Relaxed surfaces of Ba4Ta2O9 (P63/m)

Miller indices refer to the conventional cell with roughly a = 6.1 Å, c = 16.6 Å. A slab's termination, or an adsorbate's site, needn't be the most stable one. Unless it was free, the lattice is the bulk crystal's, which may come from another functional.

A (0001) slab (16 Ba, 36 O and 8 Ta atoms), relaxed in r2SCAN with the first 22 atoms held:
60
Lattice="6.095 0 0 0 10.5569 0 0 0 32.3277" pbc="T T F"
Ta 3.048 1.759 13.526
Ta 0 7.038 13.526
Ba 0 3.519 13.956
Ba 3.048 8.797 13.956
O 4.256 0.575 14.372
O 1.417 1.305 14.372
O 3.469 3.399 14.372
O 1.209 5.853 14.372
O 4.465 6.583 14.372
O 0.421 8.677 14.372
Ba 0 0 16.164
Ba 3.048 5.278 16.164
O 5.674 1.88 17.956
O 1.63 3.974 17.956
O 4.886 4.703 17.956
O 2.626 7.158 17.956
O 4.678 9.252 17.956
O 1.839 9.982 17.956
Ba 3.048 1.759 18.372
Ba 0 7.038 18.372
Ta 0 3.519 18.801
Ta 3.048 8.797 18.801
Ba 6.045 0.051 8.217
O 4.086 0.474 9.545
O 1.303 1.386 9.664
O 3.504 3.329 9.704
O 4.529 6.545 9.729
O 0.386 8.775 9.672
O 1.292 5.964 9.774
Ba 6.067 3.708 10.065
Ba 3.048 8.636 10.186
Ta 3.006 1.76 10.526
Ta 0.014 7.067 10.539
Ba 3.039 5.276 11.878
O 2.724 0.23 12.028
O 4.489 2.201 11.996
O 1.876 2.764 12.011
O 5.816 5.544 12.03
O 4.933 8.084 12.049
O 1.467 7.595 12.063
Ba 0.01 10.551 12.15
Ba 3.038 5.284 20.178
O 1.171 2.515 20.316
O 4.653 3.077 20.332
O 0.324 5.048 20.3
O 4.209 7.751 20.278
O 1.58 8.24 20.264
O 3.327 10.291 20.297
Ba 0.009 0.003 20.45
Ta 0.042 3.518 21.801
Ta 3.033 8.768 21.788
Ba -0.001 7.199 22.142
Ba 3.076 1.57 22.263
O 5.638 1.95 22.624
O 4.613 9.291 22.599
O 1.755 9.872 22.554
O 1.745 3.893 22.664
O 2.661 7.061 22.656
O 5.057 4.804 22.783
Ba 3.098 5.227 24.111

A (0001) slab (8 Ba, 18 O and 4 Ta atoms), relaxed in r2SCAN with the first 10 atoms held:
30
Lattice="6.095 0 0 -3.0475 5.2784 0 0 0 30.5356" pbc="T T F"
Ba 3.048 1.759 12.163
O -0.421 1.88 12.58
O 1.63 3.974 12.58
O -1.209 4.703 12.58
Ba 0 0 14.372
O 4.256 0.575 16.164
O 1.417 1.305 16.164
O 3.469 3.399 16.164
Ba 0 3.519 16.58
Ta 3.048 1.759 17.009
Ba 3.048 1.759 7.952
O -0.441 1.872 7.959
O 1.646 3.961 7.959
O -1.206 4.724 7.959
Ta 0 3.519 8.719
Ba 0 0 9.928
O 1.156 2.505 10.267
O -1.456 3.024 10.267
O 0.3 5.027 10.267
Ta 0 3.519 11.702
Ba 0 0 18.365
O 2.757 0.249 18.554
O 4.501 2.263 18.554
O 1.885 2.766 18.554
Ta 3.048 1.759 20.014
Ba 0 3.519 20.347
O 4.291 0.596 20.887
O 1.419 1.264 20.887
O 3.433 3.418 20.887
Ba 0 0 22.5

A (10-14) slab (32 Ba, 72 O and 16 Ta atoms), relaxed in r2SCAN with the first 48 atoms held:
120
Lattice="6.095 0 0 0 26.8133 0 0 0 28.6445" pbc="T T F"
O 0.421 9.812 12.012
Ba 0 16.691 12.041
O 1.63 3.899 12.089
Ba 3.048 10.163 12.265
O 3.469 16.853 12.443
O 2.748 12.926 12.546
Ta 3.048 23.835 12.603
Ba 3.048 6.031 12.695
Ba 0 12.735 12.695
Ba 3.048 19.438 12.695
Ba 0 26.141 12.695
Ta 3.048 15.041 12.788
O 3.347 25.95 12.845
O 2.626 22.023 12.948
Ba 3.048 1.899 13.126
O 4.465 8.163 13.302
Ba 0 22.185 13.35
O 5.674 2.25 13.379
Ta 0 9.043 13.688
O 1.417 15.204 13.734
O 1.209 7.589 13.752
O 1.585 24.363 14.087
O 4.932 10.765 14.237
O 4.256 14.63 14.183
O 4.211 23.954 14.407
O 4.886 20.09 14.461
O 1.463 10.356 14.557
O 1.839 0.317 14.892
O 1.63 19.515 14.911
Ta 3.048 25.677 14.957
O 3.469 5.656 15.265
Ba 3.048 12.535 15.295
O 4.678 26.556 15.342
Ba 0 6.007 15.519
O 0.421 12.697 15.697
O 5.795 8.77 15.799
Ba 0 1.875 15.949
Ba 3.048 8.578 15.949
Ba 0 15.282 15.949
Ta 0 19.678 15.857
Ba 3.048 21.985 15.949
Ta 0 10.885 16.041
O 0.3 21.793 16.099
O 5.674 17.867 16.201
Ba 0 24.556 16.379
O 1.417 4.007 16.556
Ba 3.048 18.028 16.603
O 2.626 24.907 16.633
O 2.101 8.723 7.954
O 4.577 1.247 8.201
O 1.516 0.926 8.39
O 1.565 18.721 8.418
Ba 2.779 20.744 8.485
O 2.686 5.756 8.781
O 3.425 14.198 8.818
Ta 3.039 7.581 9.021
O 0.271 20.986 9.041
Ba 6.044 14.329 9.121
Ba 2.99 3.08 9.206
O 4.881 7.889 9.151
Ta 6.022 1.132 9.321
Ba 0.311 9.958 9.453
O 5.77 17.121 9.506
O 0.233 3.165 9.595
Ba 3.097 16.838 9.556
Ta 0.044 19.094 9.583
Ba 6.066 23.668 9.611
Ba 0.163 5.779 9.782
O 4.209 19.326 9.853
O 5.732 26.083 9.9
O 1.42 12.356 10.003
Ba 3.028 26.461 10.034
O 4.345 11.858 10.367
Ta 3.057 13.22 10.394
O 2.258 7.913 10.665
O 4.597 1.671 10.943
O 1.854 14.952 11.019
O 1.895 24.117 11.106
O 1.189 1.29 11.2
O 4.515 14.55 11.32
O 0.786 19.099 11.276
O 4.954 4.516 11.598
Ta 0.001 2.98 11.7
O 4.693 23.594 11.652
Ta 3.047 4.926 16.944
O 4.189 3.39 17.046
O 4.45 11.125 16.992
O 4.627 20.169 17.325
O 1.858 6.616 17.444
O 2.261 15.621 17.369
O 1.152 10.603 17.539
O 1.193 19.767 17.625
O 4.545 6.236 17.701
O 0.79 26.806 17.98
Ta 6.086 21.5 18.251
O 4.798 22.862 18.278
Ba 0.02 8.258 18.611
O 1.627 22.364 18.641
O 3.41 8.636 18.745
O 4.934 15.393 18.791
Ba 2.885 2.127 18.862
O 2.815 4.741 19.049
Ba 3.077 11.051 19.033
Ta 3.003 15.625 19.061
O 3.373 17.599 19.138
Ba 6.046 17.882 19.088
Ba 2.736 24.762 19.192
Ta 3.12 6.774 19.324
Ba 0.058 4.827 19.438
O 4.261 0.017 19.493
Ba 3.099 20.391 19.523
Ta 0.008 0.325 19.623
O 2.777 13.734 19.604
O 5.718 20.521 19.826
O 0.361 2.15 19.863
Ba 0.269 13.976 20.16
O 1.482 15.998 20.227
O 1.532 6.98 20.254
O 4.566 6.659 20.444
O 0.947 25.996 20.691

A (10-11) slab (24 Ba, 54 O and 12 Ta atoms), relaxed in r2SCAN with the first 35 atoms held:
90
Lattice="6.095 0 0 3.0475 17.3501 0 0 0 31.2408" pbc="T T F"
O 6.516 16.88 12.928
Ba 3.048 17.313 12.94
Ba 3.048 6.266 13.106
Ba 6.095 12.57 13.272
O 2.626 13.003 13.284
Ba 6.095 3.627 14.111
O 1.884 1.569 14.232
O 4.886 7.799 14.199
O 3.469 3.987 14.352
Ba 3.048 10.202 14.363
O 6.395 10.128 14.595
O 4.51 1.411 14.726
Ta 6.095 17.186 14.747
O 1.63 7.576 14.895
O 4.465 16.243 14.923
Ta 6.095 8.244 15.585
O 4.886 12.256 15.623
Ba 3.048 14.138 15.62
O 7.304 16.021 15.618
Ta 3.048 2.683 15.656
O 1.417 3.35 16.346
O 7.725 12.034 16.318
O 4.632 9.515 16.514
Ta 6.095 11.091 16.494
O 2.748 0.798 16.646
Ba 6.095 0.724 16.877
O 5.674 6.94 16.889
O 4.256 3.128 17.042
O 7.258 9.357 17.009
Ba 3.048 7.299 17.13
O 3.469 15.274 17.956
Ba 6.095 15.707 17.968
Ba 6.095 4.66 18.135
Ba 3.048 10.964 18.301
O 5.674 11.397 18.313
O 0.576 1.499 8.122
Ba 2.974 2.351 8.213
Ba 3.19 7.001 9.22
O 4.971 3.551 9.467
O 6.938 6.066 9.504
O 1.658 9.291 9.532
Ba 5.998 11.468 9.672
O 3.271 11.788 9.746
O 4.333 0.866 9.842
Ta 6.065 1.749 9.863
O 4.511 9.179 9.854
O 1.436 3.283 10.012
Ta 6.163 4.765 10.546
Ba 6.051 15.928 10.511
O 1.144 0.488 10.729
Ta 2.967 9.987 10.694
O 7.635 13.893 10.775
O 4.602 5.824 11.046
O 4.54 13.94 11.315
Ta 2.985 12.887 11.407
O 7.62 11.139 11.629
Ba 6.1 8.331 11.739
Ba 3.043 2.381 11.891
O 5.669 2.494 11.852
O 2.729 8.579 12.007
O 4.256 11.081 12.014
O 0.946 5.071 12.224
Ba 3.047 2.058 19.023
Ba 6.084 8.632 19.239
O 7.929 17.334 19.344
O 6.471 2.492 19.588
O 1.618 6.175 19.562
O 3.252 8.458 19.693
O 4.502 17.303 19.737
Ta 3.114 15.587 19.805
O 4.547 5.894 19.864
O 7.62 14.578 20.033
Ba 6.087 12.531 20.505
O 4.565 14.608 20.513
Ta 3.053 6.663 20.711
Ta 6.126 1.087 20.822
O 7.811 10.541 20.773
O 4.645 10.479 21.368
O 4.428 1.745 21.511
Ba 6.219 16.509 21.531
Ta 3.04 9.489 21.631
O 8.892 16.591 21.605
O 1.563 7.865 21.728
Ba 6.178 5.725 21.764
O 2.714 5.242 22.018
O 4.309 7.752 22.001
O 1.278 1.595 22.185
Ba 3.028 2.993 22.979
Ba 6.159 9.407 23.104
O 2.614 9.852 23.39

A (10-10) slab (16 Ba, 36 O and 8 Ta atoms), relaxed in r2SCAN with the first 24 atoms held:
60
Lattice="6.095 0 0 0 16.5277 0 0 0 28.1163" pbc="T T F"
O 4.886 10.056 11.994
O 4.886 14.736 11.994
O 1.63 10.056 12.724
O 1.63 14.736 12.724
Ba 0 2.208 13.178
Ba 0 6.056 13.178
Ta 0 10.901 13.178
Ta 0 13.89 13.178
O 3.469 1.792 13.299
O 3.469 6.472 13.299
O 4.632 12.396 13.677
O 1.884 4.132 13.92
O 1.163 12.396 14.196
O 4.51 4.132 14.439
O 5.674 10.056 14.817
O 5.674 14.736 14.817
Ta 3.048 2.638 14.938
Ta 3.048 5.626 14.938
Ba 3.048 10.472 14.938
Ba 3.048 14.319 14.938
O 1.417 1.792 15.392
O 1.417 6.472 15.392
O 4.256 1.792 16.122
O 4.256 6.472 16.122
O 0.502 1.761 8.07
Ba 3.001 2.228 8.133
Ba 3.001 6.036 8.133
O 0.502 6.503 8.07
O 4.872 4.132 8.733
O 1.521 4.132 9.142
Ta 0.011 2.628 9.633
Ta 0.011 5.636 9.633
O 4.482 1.731 10.108
O 4.482 6.533 10.108
O 1.295 1.845 10.811
O 1.295 6.419 10.811
O 5.827 4.132 11.199
Ba 3.091 0.009 11.516
Ba 3.044 4.132 11.483
Ba 3.091 8.255 11.516
Ba 2.986 12.396 11.706
O 0.372 12.396 11.818
O 2.676 4.132 16.298
Ba 0.062 4.132 16.41
Ba 6.052 8.273 16.6
Ba 0.003 12.396 16.633
Ba 6.052 16.519 16.6
O 3.316 12.396 16.917
O 1.753 10.109 17.305
O 1.753 14.683 17.305
O 4.66 9.995 18.009
O 4.66 14.796 18.009
Ta 3.036 10.892 18.483
Ta 3.036 13.9 18.483
O 1.527 12.396 18.975
O 4.271 12.396 19.383
O 2.546 10.024 20.046
Ba 0.046 10.492 19.983
Ba 0.046 14.299 19.983
O 2.546 14.767 20.046
